Relaxed structures from a DFT study of Ru on Zn's site in ZnO (P63mc)

They can include metastable forms, forms that only their symmetry keeps from distorting, and reference structures, such as a clean host or a free molecule. Many lattices were held, and may come from another functional. Learned potentials proposed many of the starting structures, and made any amorphous part.

A supercell with the defect (70 O, 1 Ru and 69 Zn atoms, charge +1, net moment 5 μB), relaxed in HSE06:
140
Lattice="0 11.2078 -5.2115 8.0885 -8.4059 -5.2115 -8.0885 -8.4059 -5.2115" pbc="T T T"
O 0.002 -9.334 -13.666
O 0.006 -3.739 -13.662
Zn -0.043 -7.499 -12.985
Zn -1.616 -4.671 -13.024
Zn 1.618 -4.618 -12.98
Zn -3.224 -1.878 -13.04
Zn 0.001 -1.861 -13.024
Zn 3.234 -1.862 -13.024
O -0.001 -13.055 -11.062
O -1.612 -10.265 -11.056
O 1.618 -10.266 -11.056
O -3.228 -7.465 -11.053
O -1.607 -4.675 -11.051
O -3.217 -1.879 -11.059
O -4.795 0.9 -11.08
O -1.601 0.925 -11.052
O 4.837 0.925 -11.053
O 0.002 -7.473 -11.034
O 3.234 -7.473 -11.034
O 1.618 -4.67 -11.029
O 0.006 -1.875 -11.049
O 3.23 -1.875 -11.049
O 1.618 0.923 -11.046
Zn -0.043 -14.891 -10.417
Zn -1.622 -12.127 -10.426
Zn 1.618 -12.129 -10.424
Zn 0.004 -9.344 -10.411
Zn -1.617 -6.535 -10.409
Zn 1.618 -6.538 -10.405
Zn -3.225 -3.748 -10.428
Zn -0.003 -3.733 -10.403
Zn 3.239 -3.733 -10.403
Zn -4.831 -0.997 -10.422
Zn -1.605 -0.942 -10.419
Zn 1.618 -0.94 -10.41
Zn 4.841 -0.942 -10.419
Ru -6.471 1.87 -10.436
Zn -3.172 1.88 -10.417
Zn 0.014 1.865 -10.419
Zn 3.222 1.865 -10.419
Zn 6.407 1.881 -10.417
O -4.843 -6.528 -8.453
O -6.471 -3.728 -8.457
O -3.232 -3.731 -8.451
O 6.468 -3.731 -8.451
O -4.855 -0.928 -8.455
O -3.243 1.866 -8.451
O 6.479 1.866 -8.451
O -4.859 4.667 -8.451
O -1.626 4.662 -8.45
O 4.862 4.662 -8.45
O -1.613 -12.143 -8.449
O 1.618 -12.145 -8.448
O -3.222 -9.334 -8.448
O 0.005 -9.341 -8.439
O 3.23 -9.341 -8.439
O -1.614 -6.536 -8.436
O 1.618 -6.537 -8.434
O 4.849 -6.535 -8.436
O -0.001 -3.731 -8.43
O 3.236 -3.731 -8.43
O -1.617 -0.932 -8.441
O 1.618 -0.933 -8.431
O 4.853 -0.932 -8.441
O -6.471 1.87 -8.39
O 0.001 1.867 -8.44
O 3.235 1.867 -8.44
O 1.618 4.666 -8.446
Zn -4.826 -10.29 -7.892
Zn -1.607 -10.278 -7.82
Zn 1.618 -10.279 -7.811
Zn 4.842 -10.278 -7.82
Zn -3.23 -7.467 -7.825
Zn 0.002 -7.474 -7.812
Zn 3.233 -7.474 -7.812
Zn -4.851 -4.656 -7.83
Zn -1.619 -4.667 -7.816
Zn 1.618 -4.669 -7.814
Zn 4.854 -4.667 -7.815
Zn -6.471 -1.869 -7.817
Zn -3.231 -1.87 -7.82
Zn 0 -1.864 -7.805
Zn 3.235 -1.864 -7.805
Zn 6.466 -1.871 -7.82
Zn -4.81 0.907 -7.773
Zn -1.612 0.934 -7.817
Zn 1.618 0.935 -7.81
Zn 4.848 0.934 -7.818
Zn -3.238 3.736 -7.812
Zn -0.002 3.737 -7.825
Zn 3.238 3.737 -7.826
Zn -1.629 6.528 -7.828
Zn 1.618 6.529 -7.831
O -6.471 -7.402 -5.869
O -4.853 -4.65 -5.85
O -0.058 9.306 -5.869
O -3.244 -7.476 -5.841
O -0.002 -7.477 -5.834
O 3.237 -7.477 -5.834
O 6.48 -7.476 -5.841
O -1.625 -4.671 -5.838
O 1.618 -4.674 -5.835
O 4.86 -4.671 -5.837
O -3.241 -1.86 -5.844
O -0.002 -1.865 -5.82
O 3.237 -1.866 -5.82
O -1.625 0.94 -5.841
O 1.618 0.936 -5.824
O -3.247 3.731 -5.84
O -0.004 3.743 -5.845
O 3.239 3.743 -5.845
O -1.636 6.527 -5.848
O 1.618 6.546 -5.846
Zn -4.811 -6.485 -5.206
Zn -1.612 -6.537 -5.216
Zn 1.618 -6.543 -5.214
Zn 4.847 -6.537 -5.216
Zn -3.231 -3.722 -5.215
Zn -0.002 -3.745 -5.224
Zn 3.237 -3.746 -5.224
Zn -4.857 -0.939 -5.199
Zn -1.627 -0.925 -5.222
Zn 1.618 -0.933 -5.212
Zn 4.863 -0.926 -5.222
Zn -3.236 1.871 -5.198
Zn -0.008 1.876 -5.227
Zn 3.243 1.876 -5.227
Zn -1.628 4.658 -5.217
Zn 1.618 4.663 -5.224
Zn -0.022 7.408 -5.21
O -3.24 -3.737 -3.237
O -0.004 -3.75 -3.238
O 3.24 -3.75 -3.238
O -1.631 -0.929 -3.237
O 1.618 -0.933 -3.201
O -0.01 1.878 -3.242
Zn -0.028 -1.884 -2.68
Zn 1.617 0.967 -2.681
Zn -1.623 0.939 -2.613
Zn -0.002 3.75 -2.619

A supercell with the defect (70 O, 1 Ru and 69 Zn atoms, charge +1, net moment 1 μB), relaxed in HSE06:
140
Lattice="0 11.2078 -5.2115 8.0885 -8.4059 -5.2115 -8.0885 -8.4059 -5.2115" pbc="T T T"
O 0.015 -9.322 -13.663
O -0.182 -3.639 -13.648
Ru 1.518 -4.604 -13.349
Zn 0.003 -7.475 -13.03
Zn -1.745 -4.689 -12.996
Zn -3.251 -1.857 -13.033
Zn 3.247 -1.867 -13.027
Zn -0.046 -1.756 -12.995
O 1.576 -4.643 -11.309
O -0.018 -13.035 -11.054
O 1.623 -10.267 -11.053
O -1.617 -10.245 -11.063
O 0.005 -7.457 -11.069
O -3.227 -1.872 -11.054
O 3.229 -1.877 -11.066
O -4.828 0.928 -11.054
O -1.599 0.932 -11.057
O 1.625 0.927 -11.059
O 4.849 0.924 -11.052
O -3.246 -7.458 -11.044
O 3.25 -7.466 -11.047
O -1.637 -4.673 -11.042
O 0 -1.85 -11.042
Zn -0.119 -14.876 -10.465
Zn 1.625 -6.506 -10.503
Zn 3.212 -3.754 -10.496
Zn -0.014 -3.727 -10.475
Zn -6.453 1.803 -10.456
Zn -1.65 -12.107 -10.439
Zn 1.614 -12.13 -10.427
Zn 0.006 -9.329 -10.431
Zn -1.619 -6.544 -10.422
Zn -3.252 -3.731 -10.409
Zn -4.845 -0.947 -10.429
Zn -1.624 -0.926 -10.408
Zn 1.625 -0.927 -10.412
Zn 4.846 -0.942 -10.424
Zn -3.208 1.859 -10.424
Zn 0.016 1.869 -10.426
Zn 3.234 1.871 -10.428
Zn 6.457 1.862 -10.425
O -1.653 -12.104 -8.46
O -3.24 -9.327 -8.456
O 0.013 -9.339 -8.455
O 1.621 -6.515 -8.523
O 0.014 -3.742 -8.499
O 3.214 -3.741 -8.514
O -1.596 4.667 -8.454
O 4.797 4.684 -8.459
O 1.62 -12.168 -8.445
O 3.237 -9.344 -8.447
O -4.877 -6.546 -8.38
O -1.609 -6.539 -8.45
O 4.848 -6.534 -8.441
O -6.473 -3.731 -8.438
O -3.233 -3.744 -8.435
O 6.461 -3.724 -8.445
O -4.84 -0.945 -8.45
O -1.603 -0.948 -8.433
O 1.626 -0.933 -8.44
O 4.851 -0.933 -8.447
O -3.181 1.84 -8.447
O -6.374 1.858 -8.434
O 0.026 1.866 -8.445
O 3.243 1.87 -8.447
O 6.486 1.875 -8.441
O -4.781 4.596 -8.435
O 1.607 4.675 -8.445
Zn -4.842 -10.272 -7.828
Zn 1.625 -10.277 -7.821
Zn 4.849 -10.284 -7.819
Zn -1.62 -10.239 -7.822
Zn -3.221 -7.468 -7.825
Zn 0.023 -7.464 -7.844
Zn 3.217 -7.467 -7.845
Zn -4.856 -4.657 -7.811
Zn -1.6 -4.669 -7.834
Zn 1.618 -4.671 -7.828
Zn 4.833 -4.658 -7.842
Zn -6.464 -1.864 -7.818
Zn -3.221 -1.878 -7.813
Zn 0.019 -1.884 -7.819
Zn 3.235 -1.883 -7.827
Zn 6.476 -1.854 -7.827
Zn -4.758 0.893 -7.794
Zn -1.563 0.912 -7.799
Zn 1.636 0.929 -7.797
Zn 4.849 0.929 -7.813
Zn -3.145 3.679 -7.794
Zn 0.012 3.725 -7.802
Zn 3.203 3.728 -7.802
Zn -1.611 6.532 -7.821
Zn 1.615 6.539 -7.818
O 0.012 -7.477 -5.864
O 3.213 -7.476 -5.865
O -1.609 -4.67 -5.852
O 1.616 -4.674 -5.857
O 4.84 -4.659 -5.86
O -3.212 -7.482 -5.842
O 6.427 -7.48 -5.84
O -4.852 -4.663 -5.824
O -3.23 -1.863 -5.836
O 0.016 -1.871 -5.835
O 3.226 -1.866 -5.843
O -1.596 0.933 -5.819
O 1.622 0.934 -5.814
O -3.236 3.723 -5.834
O -0.004 3.725 -5.82
O 3.228 3.727 -5.821
O -1.623 6.533 -5.843
O 1.619 6.538 -5.838
O -0.003 9.34 -5.826
O -6.505 -7.448 -5.592
Zn -4.782 -6.517 -5.244
Zn -1.588 -6.538 -5.224
Zn 1.613 -6.538 -5.211
Zn 4.807 -6.525 -5.229
Zn -3.218 -3.729 -5.221
Zn 0.006 -3.738 -5.213
Zn 3.224 -3.732 -5.217
Zn -4.849 -0.934 -5.208
Zn -1.605 -0.942 -5.211
Zn 1.62 -0.928 -5.181
Zn 4.844 -0.927 -5.225
Zn -3.216 1.858 -5.199
Zn 0.015 1.864 -5.167
Zn 3.229 1.866 -5.169
Zn -1.621 4.671 -5.208
Zn 1.612 4.671 -5.207
Zn -0.005 7.459 -5.221
O -3.238 -3.755 -3.24
O -0.001 -3.732 -3.234
O 3.222 -3.726 -3.239
O -1.622 -0.943 -3.23
O 1.615 -0.904 -3.177
O 0.007 1.863 -3.169
Zn -0.008 -1.872 -2.604
Zn -1.64 0.923 -2.611
Zn -0.011 3.758 -2.614
Zn 1.607 0.942 -2.51
